Relaxed structures from a DFT study of an O vacancy near the interface of amorphous Al2O3 on amorphous InGaZnO4

They can include metastable forms and reference structures, such as a clean host or a free molecule. Learned potentials proposed many of the starting structures, and made any amorphous part.

A periodic cell (Al52Ga20In20O157Zn20, charge +2), relaxed in HSE06:
269
Lattice="11 0 0 0 11 0 0 0 25.6374" pbc="T T T"
O 7.577 9.465 0.218
O 0.25 9.9 0.227
Ga 8.289 3.754 0.307
In 2.579 3.949 0.499
O 5.662 7.179 0.585
Zn 6.925 0.232 0.672
Zn 3.533 0.544 0.665
Ga 5.678 5.308 1.06
O 8.967 5.331 1.064
In 10.946 6.127 1.147
In 3.559 7.514 1.074
O 1.38 7.707 1.116
In 9.402 9.069 1.054
O 5.858 3.233 1.166
O 3.828 5.392 1.296
O 3.061 2.204 1.639
O 9.072 2.685 1.615
Zn 10.982 2.884 1.621
O 3.32 9.82 1.597
O 0.378 0.951 1.726
Zn 1.442 9.638 1.827
O 0.911 4.476 2.182
O 5.811 0.293 2.333
O 9.646 7.531 2.52
O 8.782 10.57 2.477
Ga 5.794 2.116 2.559
O 6.369 5.59 2.844
Zn 8.428 5.803 2.919
Ga 10.349 0.292 3.081
O 4.277 7.713 3.076
Ga 2.845 2.021 3.439
Zn 8.836 2.869 3.519
O 0.389 9.723 3.494
In 4.245 9.89 3.478
O 1.045 6.716 3.721
O 7.14 2.072 3.826
O 4.597 2.683 3.874
Zn 4.986 4.69 3.963
Ga 1.341 4.876 3.97
Ga 10.725 7.975 3.96
In 7.356 10.912 4.126
O 2.899 0.364 4.182
O 9.292 4.562 4.258
Zn 2.861 7.127 4.263
In 5.996 7.341 4.286
O 1.64 3.015 4.355
O 5.995 9.401 4.434
O 10.097 1.456 4.484
O 3.206 5.195 4.571
O 7.875 6.921 5.001
Zn 1.573 10.182 5.045
O 2.941 8.833 5.144
Ga 5.745 2.426 5.475
O 6.171 4.24 5.52
O 8.714 10.067 5.501
Zn 0.141 2.939 5.654
O 10.605 8.123 5.758
O 0.853 4.905 5.906
In 8.23 5.028 5.943
O 6.615 0.907 5.961
O 5.068 6.857 6.144
In 2.803 4.053 6.367
In 9.742 0.536 6.472
In 8.612 8.234 6.55
O 4.18 2.353 6.571
Zn 0.261 6.543 6.717
O 0.765 10.726 6.736
In 3.852 8.301 6.929
O 9.765 2.599 7.049
Zn 2.81 0.946 7.057
O 1.53 2.518 7.164
O 4.192 10.4 7.31
Zn 5.635 5.397 7.376
O 9.359 6.34 7.369
O 1.699 7.69 7.648
In 6.379 10.846 7.685
O 7.436 4.439 7.787
O 7.073 8.852 7.862
Ga 0.784 9.301 7.93
O 3.994 4.508 8.022
O 8.455 0.435 8.173
In 8.114 2.572 8.493
Ga 4.436 2.727 8.526
O 6.103 1.889 8.66
In 0.269 3.054 8.747
O 10.149 9.101 8.795
Zn 8.54 5.559 9.006
O 4.185 8.313 9.016
O 3.35 1.203 9.084
Ga 3.867 10.219 9.191
O 5.951 6.103 9.317
O 1.968 9.824 9.311
O 9.479 3.85 9.611
Zn 2.274 7.616 9.601
In 6.28 8.135 9.646
O 10.929 1.223 9.688
O 5.641 10.391 9.894
Zn 1.667 0.593 10.035
O 1.668 3.907 10.02
In 9.385 10.933 10.013
O 8.358 7.028 10.326
Ga 9.992 7.939 10.286
O 4.558 3.428 10.376
Ga 4.725 5.281 10.38
O 0.531 7.002 10.52
Zn 6.156 1.37 10.569
O 8.116 1.549 10.602
O 3.226 6.395 10.806
Ga 2.896 3.027 11.149
O 9.668 9.415 11.433
In 9.313 2.906 11.6
In 1.229 5.328 11.611
O 3.335 9.303 11.648
O 2.271 1.393 11.675
O 5.873 8.414 11.927
Zn 7.57 6.197 12.02
Ga 4.216 7.458 12.024
O 5.425 5.881 12.11
Zn 5.021 10.292 12.059
O 5.318 1.173 12.252
O 0.01 3.699 12.314
O 8.107 4.408 12.447
O 2.845 4.205 12.542
O 10.222 1.05 12.719
Ga 1.036 1.291 12.982
Ga 2.165 9.139 13.049
O 8.274 7.8 13.336
Ga 9.704 9.049 13.256
Zn 4.438 4.674 13.426
O 0.476 8.352 13.455
O 3.241 7.644 13.583
O 0.662 5.643 13.683
Ga 6.621 8.443 13.742
Ga 6.003 1.782 13.808
O 1.668 10.725 13.863
O 6.017 10.14 14.018
O 7.812 2.023 14.078
O 5.896 3.623 14.068
Al 7.742 3.927 14.109
Al 0.115 4.019 14.092
O 0.934 2.434 14.384
In 9.595 1.186 14.719
Al 0.663 7.037 14.669
O 9.476 10.047 14.837
O 9.477 3.769 14.85
O 7.444 5.524 15.027
O 4.131 5.726 15.275
O 5.734 7.633 15.257
O 3.499 9.519 15.294
O 5.08 1.278 15.377
Al 3.701 7.572 15.368
Al 5.01 10.501 15.397
Al 2.001 10.454 15.605
O 2.02 6.867 15.748
O 10.229 7.241 15.653
O 3.082 3.419 15.835
Al 5.814 5.694 15.827
Al 8.636 6.489 16.01
Al 1.46 2.534 16.112
O 0.691 4.27 16.058
Al 2.488 5.096 16.062
O 2.259 0.981 16.338
Al 9.905 8.95 16.268
O 0.635 9.583 16.338
Al 4.587 2.716 16.416
O 8.215 8.232 16.395
O 10.543 1.872 16.524
Al 9.881 3.606 16.661
O 5.723 4.088 16.757
O 5.575 9.76 16.883
Al 6.555 8.238 16.953
O 8.925 5.118 17.148
O 7.998 2.76 17.251
O 3.966 7.656 17.322
O 6.658 6.368 17.358
Al 7.267 4.36 17.58
O 2.527 5.224 17.838
O 2.814 10.181 17.812
Al 4.242 9.268 17.949
O 4.294 1.93 17.968
O 1.558 2.59 18.061
Al 1.095 9.585 18.074
Al 2.653 1.041 18.189
Al 7.829 1.429 18.286
Al 2.748 6.867 18.37
O 10.168 9.101 18.378
O 10.302 3.498 18.488
Al 10.918 1.794 18.632
Al 1.183 4.311 18.649
O 1.38 7.942 18.576
O 6.468 0.505 18.689
O 6.743 8.474 18.735
O 0.863 0.198 18.801
O 9.336 0.814 18.798
O 0.117 5.727 18.843
Al 7.212 6.764 19.149
Al 9.458 5.04 19.21
Al 10.711 7.408 19.24
O 7.489 4.724 19.303
O 8.957 6.833 19.291
Al 5.066 1.483 19.534
Al 9.497 10.244 19.625
O 4.575 9.308 19.701
O 3.325 0.871 19.941
Al 6.38 9.911 19.863
O 3.478 6.722 19.973
O 1.874 4.243 20.346
O 5.967 6.356 20.349
O 0.462 1.908 20.424
O 6.058 2.759 20.422
O 8.016 10.164 20.503
Al 0.983 0.189 20.705
Al 6.165 4.596 20.797
Al 4.874 7.721 20.806
O 2.05 9.735 20.819
O 5.568 0.329 20.908
O 9.775 4.705 20.929
O 0.111 7.459 20.965
O 10.47 10.315 21.038
Al 3.738 10.411 20.998
Al 2.96 5.455 21.077
Al 1.288 2.993 21.479
O 6.25 8.752 21.462
O 4.384 4.515 21.608
Al 6.613 1.635 21.85
Al 0.059 5.778 21.809
Al 1.655 8.166 21.765
O 3.62 8.299 22.006
O 1.83 6.286 22.147
O 8.275 2.33 22.244
Al 7.614 9.615 22.154
O 7.195 4.84 22.295
Al 8.887 4.207 22.398
O 0.994 0.46 22.503
O 2.672 2.457 22.509
O 0.426 3.98 22.628
O 3.851 10.937 22.773
Al 4.136 3.347 22.923
Al 10.614 10.229 22.857
O 6.989 0.093 23.006
O 9.079 9.072 22.982
O 5.602 2.38 23.118
O 9.777 5.943 23.065
Al 2.446 0.852 23.309
O 0.768 8.848 23.26
O 5.034 6.466 23.469
Al 4.144 7.925 23.637
Al 6.571 5.765 23.69
Al 5.343 10.844 23.742
Al 9.278 7.456 23.762
Al 8.722 1.737 23.872
O 10 0.526 24.158
O 9.315 3.549 24.192
O 7.574 7.17 24.171
O 5.363 9.135 24.236
Al 0.103 3.918 24.329
O 4.061 3.476 24.681
O 2.826 8.039 24.761
O 2.123 0.519 24.959
Al 5.719 2.652 25.02
Al 1.036 8.388 25.007
O 6.674 4.617 25.079
O 5.195 0.818 25.227
O 7.507 1.963 25.166
O 1.001 5.12 25.215
O 10.267 7.652 25.218
Al 6.557 8.226 25.183
O 0.561 2.555 25.331
Al 0.421 0.73 25.499

A periodic cell (Al52Ga20In20O157Zn20, charge +2), relaxed in HSE06:
269
Lattice="11 0 0 0 11 0 0 0 25.6374" pbc="T T T"
O 7.599 9.485 0.181
O 0.276 9.889 0.235
Ga 8.319 3.852 0.406
In 2.609 3.963 0.57
O 5.685 7.238 0.639
Zn 6.938 0.231 0.669
Zn 3.547 0.53 0.656
Ga 5.703 5.362 1.1
In 3.567 7.54 1.098
O 1.382 7.705 1.127
In 9.406 9.074 1.06
O 5.883 3.216 1.195
O 8.997 5.399 1.177
In 10.971 6.138 1.188
O 3.858 5.421 1.336
O 9.105 2.714 1.631
Zn 0.022 2.863 1.634
O 3.328 9.816 1.607
O 0.405 0.934 1.728
O 3.077 2.179 1.655
Zn 1.45 9.632 1.842
O 0.947 4.465 2.195
O 5.812 0.282 2.319
O 8.799 10.581 2.476
Ga 5.813 2.098 2.582
O 9.665 7.583 2.558
O 6.385 5.599 2.879
Zn 8.459 5.872 3.025
Ga 10.368 0.292 3.089
O 4.284 7.72 3.1
Ga 2.867 2.018 3.458
Zn 8.852 2.879 3.538
O 0.416 9.738 3.516
In 4.268 9.892 3.485
O 1.051 6.716 3.727
O 7.168 2.053 3.83
O 4.616 2.682 3.89
Zn 5.001 4.689 3.985
Ga 1.36 4.878 3.988
Ga 10.753 8 3.99
In 7.382 10.909 4.139
O 2.933 0.365 4.198
O 9.324 4.553 4.304
Zn 2.869 7.129 4.283
In 6.005 7.344 4.307
O 1.656 3.015 4.364
O 6.02 9.402 4.436
O 10.113 1.459 4.487
O 3.22 5.198 4.589
O 7.899 6.91 5
Zn 1.602 10.203 5.058
O 2.953 8.837 5.156
Ga 5.747 2.423 5.497
O 6.191 4.23 5.533
O 8.741 10.069 5.508
Zn 0.136 2.95 5.649
O 10.625 8.13 5.788
O 0.864 4.91 5.916
O 6.613 0.901 5.967
In 8.243 5.014 5.978
O 5.083 6.867 6.162
In 2.802 4.054 6.387
In 9.751 0.55 6.488
O 4.18 2.356 6.586
In 8.626 8.241 6.568
Zn 0.268 6.54 6.738
O 0.774 10.74 6.735
In 3.859 8.312 6.942
O 9.745 2.621 7.04
Zn 2.803 0.953 7.075
O 1.52 2.517 7.158
O 4.192 10.412 7.325
Zn 5.637 5.415 7.403
O 9.363 6.343 7.387
O 1.71 7.694 7.642
In 6.376 10.856 7.701
O 7.421 4.455 7.816
O 7.067 8.858 7.855
Ga 0.775 9.299 7.906
O 3.999 4.518 8.029
O 8.449 0.446 8.177
In 8.107 2.581 8.505
Ga 4.444 2.737 8.534
O 6.101 1.89 8.676
In 0.257 3.062 8.743
O 10.134 9.113 8.766
Zn 8.538 5.566 9.029
O 4.189 8.329 9.028
O 3.351 1.214 9.1
Ga 3.867 10.232 9.208
O 5.931 6.124 9.341
O 1.961 9.823 9.293
O 10.924 1.208 9.628
O 9.474 3.861 9.606
Zn 2.266 7.662 9.6
In 6.28 8.154 9.648
O 5.648 10.4 9.908
Zn 1.648 0.587 10.021
O 1.703 3.905 9.964
In 9.372 10.955 10.022
O 8.329 7.064 10.314
Ga 9.973 7.958 10.255
O 4.573 3.437 10.379
Ga 4.703 5.297 10.397
O 0.51 7.02 10.468
Zn 6.149 1.401 10.606
O 8.11 1.57 10.606
O 3.203 6.429 10.813
Ga 2.897 3.005 11.118
O 9.63 9.418 11.421
In 1.256 5.349 11.529
In 9.271 2.95 11.62
O 3.315 9.341 11.62
O 2.264 1.376 11.653
Zn 7.524 6.24 12.011
Ga 4.194 7.49 12.041
O 5.845 8.46 11.978
O 5.386 5.923 12.121
Zn 5.006 10.317 12.071
O 0.012 3.749 12.213
O 5.296 1.181 12.287
O 8.014 4.441 12.382
O 2.851 4.203 12.486
O 10.252 1.07 12.695
Ga 1.058 1.306 12.992
Ga 2.137 9.198 13.014
Ga 9.678 9.028 13.243
Zn 4.418 4.659 13.402
O 8.235 7.792 13.35
O 0.469 8.389 13.398
O 0.757 5.686 13.607
O 3.231 7.753 13.602
Ga 6.596 8.478 13.78
Ga 5.969 1.803 13.857
O 7.811 2.051 13.909
O 1.703 10.757 13.902
Al 0.166 4.069 13.976
O 5.878 3.64 14.065
Al 7.72 3.951 14.071
O 6.038 10.179 14.113
O 1.044 2.533 14.304
In 9.506 1.151 14.645
O 9.505 3.956 14.632
Al 0.678 7.068 14.608
O 9.451 10.036 14.812
O 7.375 5.527 15.026
O 4.065 5.731 15.214
O 5.684 7.659 15.279
O 5.046 1.304 15.448
Al 3.665 7.593 15.374
O 3.516 9.563 15.437
O 10.212 7.287 15.54
Al 5.041 10.53 15.5
O 1.988 6.884 15.741
Al 1.985 10.48 15.653
Al 5.726 5.677 15.8
O 3.024 3.404 15.925
Al 8.64 6.514 15.894
O 0.65 4.313 16.005
Al 2.436 5.097 16.03
Al 1.365 2.551 16.084
O 10.479 1.962 16.316
Al 9.885 8.954 16.262
O 0.624 9.571 16.343
O 2.159 1.002 16.435
Al 9.8 3.704 16.426
O 8.184 8.22 16.366
Al 4.516 2.69 16.542
O 8.053 3.004 16.607
O 5.61 4.099 16.776
Al 6.534 8.202 16.957
O 5.597 9.796 17.018
O 8.979 5.228 17.087
O 6.598 6.328 17.328
O 3.949 7.625 17.3
Al 7.252 4.429 17.389
O 2.574 5.221 17.817
Al 4.174 9.237 17.923
O 2.757 10.17 17.929
Al 8.305 1.966 18.006
O 4.112 1.933 18.137
O 1.317 2.648 18.103
Al 1.026 9.52 18.101
Al 2.497 1.026 18.3
O 6.735 1.507 18.305
Al 2.768 6.851 18.38
O 10.137 9.005 18.351
O 9.661 3.183 18.498
O 1.317 7.82 18.513
O 9.335 0.691 18.572
Al 1.389 4.313 18.733
O 6.737 8.354 18.733
O 0.757 0.174 18.758
Al 10.814 1.769 18.756
O 0.069 5.462 18.845
Al 7.184 6.636 19.116
O 7.417 4.657 19.186
Al 9.357 4.895 19.205
Al 10.674 7.255 19.186
Al 5.419 1.665 19.335
O 8.936 6.716 19.287
Al 9.433 10.228 19.535
O 4.444 9.023 19.674
Al 6.258 9.638 19.883
O 3.421 6.58 19.99
O 2.739 0.862 20.136
O 5.315 0.155 20.231
O 1.934 4.133 20.419
O 5.955 6.302 20.378
O 7.903 10.133 20.37
O 0.284 1.907 20.478
Al 1.032 0.169 20.645
O 6.059 2.756 20.651
Al 4.772 7.605 20.823
O 1.994 9.576 20.789
Al 3.635 10.443 20.78
Al 6.132 4.591 20.898
O 9.718 4.671 20.935
O 0.098 7.36 20.904
O 10.418 10.336 20.973
Al 2.926 5.396 21.175
Al 1.247 2.887 21.527
O 6.179 8.713 21.471
O 4.378 4.535 21.721
Al 0.001 5.739 21.781
Al 1.619 8.079 21.765
Al 6.759 1.851 22.044
O 3.55 8.073 22.059
Al 7.583 9.636 22.056
O 1.74 6.187 22.194
O 8.404 2.39 22.408
O 7.215 4.827 22.359
O 1.006 0.417 22.46
Al 8.947 4.243 22.478
O 2.651 2.468 22.61
O 0.319 3.896 22.643
O 3.891 10.927 22.598
O 6.814 0.14 22.734
Al 10.607 10.233 22.787
O 9.025 9.116 22.938
Al 4.118 3.361 23.025
O 9.753 5.957 23.057
Al 2.477 0.79 23.244
O 5.641 2.484 23.229
O 0.702 8.797 23.239
O 5.052 6.417 23.623
Al 9.284 7.497 23.745
Al 4.138 7.867 23.675
Al 5.298 10.811 23.67
Al 6.611 5.759 23.759
Al 8.876 1.836 24.043
O 10.06 0.533 24.181
O 7.592 7.189 24.181
O 5.364 9.122 24.197
O 9.361 3.62 24.356
Al 0.17 3.909 24.375
O 4.074 3.476 24.775
O 2.818 8.058 24.783
O 2.171 0.456 24.905
Al 1.024 8.384 25.006
Al 5.729 2.617 25.089
O 5.186 0.779 25.17
O 7.524 1.904 25.189
O 6.745 4.666 25.182
O 1.04 5.125 25.246
O 10.258 7.66 25.218
Al 6.562 8.243 25.178
O 0.622 2.529 25.347
Al 0.485 0.701 25.494

A periodic cell (Al52Ga20In20O157Zn20, charge +1, net moment 1 μB), relaxed in HSE06:
269
Lattice="11 0 0 0 11 0 0 0 25.6374" pbc="T T T"
O 7.588 9.471 0.213
O 0.266 9.908 0.23
Ga 8.31 3.758 0.305
In 2.594 3.949 0.488
O 5.696 7.195 0.63
Zn 6.93 0.234 0.663
Zn 3.548 0.542 0.656
Ga 5.692 5.312 1.069
O 8.986 5.332 1.078
In 10.96 6.132 1.149
In 3.576 7.516 1.069
O 1.391 7.71 1.119
In 9.411 9.072 1.052
O 5.853 3.226 1.17
O 3.84 5.396 1.286
O 3.063 2.203 1.63
O 9.083 2.686 1.616
Zn 10.992 2.884 1.615
O 3.334 9.812 1.582
O 0.39 0.954 1.725
Zn 1.456 9.64 1.83
O 0.92 4.472 2.185
O 5.814 0.286 2.325
O 9.646 7.536 2.527
O 8.795 10.568 2.48
Ga 5.805 2.108 2.564
O 6.373 5.572 2.862
Zn 8.437 5.8 2.929
Ga 10.361 0.294 3.08
O 4.277 7.701 3.079
Ga 2.842 2.014 3.428
Zn 8.837 2.861 3.519
O 0.395 9.721 3.493
In 4.262 9.879 3.463
O 1.042 6.711 3.721
O 7.15 2.052 3.827
O 4.594 2.665 3.876
Zn 4.985 4.674 3.978
Ga 1.343 4.867 3.968
Ga 10.727 7.976 3.965
O 2.898 0.344 4.133
In 7.364 10.901 4.128
O 9.278 4.551 4.271
Zn 2.86 7.118 4.262
In 5.996 7.326 4.295
O 1.645 3 4.367
O 6.008 9.383 4.415
O 10.103 1.452 4.487
O 3.201 5.184 4.571
O 7.872 6.909 5.024
Zn 1.593 10.184 5.033
O 2.948 8.826 5.139
Ga 5.697 2.396 5.497
O 6.148 4.203 5.539
O 8.719 10.059 5.508
Zn 0.115 2.943 5.664
O 10.605 8.114 5.764
O 6.556 0.866 5.945
O 0.837 4.891 5.887
In 8.21 5.009 5.956
O 5.059 6.838 6.149
In 2.773 4.019 6.362
In 9.738 0.534 6.479
O 4.125 2.308 6.581
In 8.619 8.226 6.578
Zn 0.249 6.52 6.713
O 0.782 10.723 6.726
In 3.842 8.284 6.932
O 9.724 2.589 7.049
Zn 2.731 0.922 7.112
O 1.479 2.516 7.185
O 4.149 10.38 7.33
Zn 5.606 5.376 7.401
O 9.363 6.31 7.377
O 1.697 7.666 7.623
In 6.332 10.826 7.686
O 7.417 4.43 7.799
O 7.046 8.833 7.856
Ga 0.771 9.275 7.897
O 3.958 4.479 8.01
O 8.409 0.421 8.153
In 8.082 2.556 8.513
Ga 4.386 2.704 8.541
O 6.066 1.881 8.651
O 10.107 9.055 8.705
In 0.224 3.01 8.795
Zn 8.559 5.504 9.02
O 4.168 8.291 9.021
O 3.304 1.17 9.117
Ga 3.835 10.186 9.217
O 5.89 6.069 9.329
O 1.927 9.772 9.311
O 10.907 1.128 9.625
Zn 2.239 7.58 9.582
In 6.262 8.096 9.638
O 9.435 3.789 9.652
O 5.623 10.382 9.882
O 1.645 3.864 10.03
In 9.332 10.894 9.973
Zn 1.626 0.52 10.097
Ga 9.965 7.903 10.209
O 8.32 7.019 10.273
O 4.508 3.4 10.378
Ga 4.674 5.253 10.413
O 0.479 6.934 10.444
Zn 6.117 1.338 10.556
O 8.08 1.493 10.611
O 3.184 6.395 10.808
Ga 2.856 2.976 11.182
O 9.683 9.378 11.365
In 1.177 5.287 11.595
O 3.328 9.33 11.635
O 2.161 1.372 11.713
In 9.211 2.813 11.742
O 5.862 8.404 11.899
Zn 7.548 6.212 11.997
Ga 4.199 7.46 12.005
O 5.384 5.879 12.113
Zn 5.021 10.29 12.079
O 5.247 1.193 12.231
O 10.933 3.686 12.309
O 8.06 4.439 12.434
O 2.839 4.213 12.517
O 10.143 1.043 12.881
Ga 0.955 1.271 13.076
Ga 2.175 9.155 13.056
Ga 9.721 8.981 13.182
O 8.255 7.762 13.257
O 0.5 8.312 13.387
Zn 4.385 4.712 13.465
O 3.262 7.668 13.578
O 0.663 5.625 13.656
Ga 6.625 8.427 13.723
Ga 5.966 1.853 13.753
O 7.792 2.097 13.876
O 1.658 10.711 13.897
O 6.026 10.133 13.977
O 5.86 3.673 14.11
Al 0.095 4.008 14.089
Al 7.729 3.978 14.106
O 1.037 2.519 14.365
Al 0.676 7.022 14.633
O 9.48 9.911 14.752
In 9.331 1.046 14.889
O 9.459 3.812 14.858
O 7.444 5.553 15.036
O 5.749 7.651 15.249
O 5.113 1.295 15.34
O 4.142 5.752 15.292
O 3.523 9.539 15.281
Al 3.716 7.593 15.367
Al 5.041 10.515 15.372
O 10.244 7.223 15.62
Al 2.025 10.465 15.639
O 2.027 6.888 15.723
O 3.104 3.454 15.84
Al 5.825 5.703 15.854
Al 8.661 6.478 16.013
Al 1.464 2.561 16.107
O 0.703 4.311 16.067
Al 2.479 5.115 16.069
Al 9.915 8.934 16.224
O 2.289 1.014 16.326
O 0.63 9.598 16.339
Al 4.611 2.741 16.383
O 8.24 8.209 16.409
O 10.624 1.921 16.539
Al 9.876 3.611 16.663
O 5.75 4.095 16.774
Al 6.575 8.247 16.949
O 5.593 9.772 16.863
O 8.069 2.792 17.197
O 8.932 5.142 17.177
O 3.967 7.681 17.313
O 6.639 6.395 17.373
Al 7.292 4.331 17.609
Al 7.935 1.195 17.833
O 2.531 5.255 17.841
O 2.817 10.198 17.774
O 4.343 1.938 17.923
Al 4.252 9.295 17.929
O 1.599 2.618 18.071
Al 1.089 9.604 18.075
Al 2.686 1.079 18.172
Al 2.757 6.893 18.37
O 10.196 9.107 18.408
O 10.34 3.536 18.494
O 6.546 0.53 18.633
Al 10.933 1.813 18.6
Al 1.183 4.333 18.644
O 1.402 7.973 18.593
O 9.366 0.817 18.744
O 6.756 8.495 18.73
O 0.896 0.218 18.806
O 0.133 5.766 18.86
Al 7.221 6.779 19.147
Al 9.475 5.065 19.209
O 7.493 4.75 19.317
O 8.964 6.854 19.312
Al 10.718 7.444 19.255
Al 5.159 1.522 19.469
Al 9.518 10.286 19.613
O 4.592 9.344 19.683
Al 6.42 9.957 19.82
O 3.384 0.915 19.9
O 3.495 6.746 19.966
O 1.887 4.273 20.348
O 0.48 1.927 20.418
O 6.026 2.812 20.446
O 5.981 6.39 20.363
O 8.045 10.16 20.494
Al 0.996 0.213 20.7
Al 6.175 4.628 20.801
Al 4.885 7.763 20.786
O 2.097 9.778 20.837
O 5.62 0.363 20.862
O 9.79 4.73 20.933
O 0.13 7.492 20.98
O 10.489 10.337 21.036
Al 3.781 10.488 20.953
Al 2.97 5.486 21.077
Al 1.306 3.013 21.468
O 6.246 8.79 21.466
O 4.393 4.568 21.637
Al 6.629 1.675 21.82
Al 0.072 5.801 21.805
Al 1.684 8.19 21.767
O 3.631 8.263 22.015
Al 7.63 9.632 22.136
O 8.29 2.355 22.244
O 1.836 6.3 22.153
O 7.21 4.859 22.306
Al 8.902 4.216 22.392
O 1.005 0.481 22.506
O 2.693 2.468 22.498
O 0.437 3.984 22.628
O 3.888 10.96 22.745
Al 10.629 10.244 22.849
Al 4.156 3.361 22.914
O 7.013 0.114 22.996
O 9.091 9.085 22.978
O 5.624 2.395 23.119
O 9.798 5.955 23.072
Al 2.47 0.86 23.293
O 0.787 8.869 23.265
O 5.055 6.469 23.568
Al 4.158 7.926 23.643
Al 6.596 5.768 23.709
Al 5.37 10.85 23.726
Al 9.293 7.471 23.758
Al 8.722 1.738 23.865
O 10.01 0.535 24.158
O 9.327 3.555 24.2
O 7.596 7.175 24.185
O 5.373 9.145 24.241
Al 0.116 3.922 24.325
O 4.074 3.475 24.677
O 2.838 8.05 24.766
O 2.143 0.523 24.946
Al 5.729 2.651 25.019
Al 1.05 8.399 25.007
O 6.699 4.621 25.101
O 5.208 0.819 25.217
O 7.518 1.965 25.17
O 1.012 5.121 25.22
O 10.281 7.663 25.22
Al 6.564 8.226 25.185
O 0.579 2.56 25.33
Al 0.439 0.735 25.489
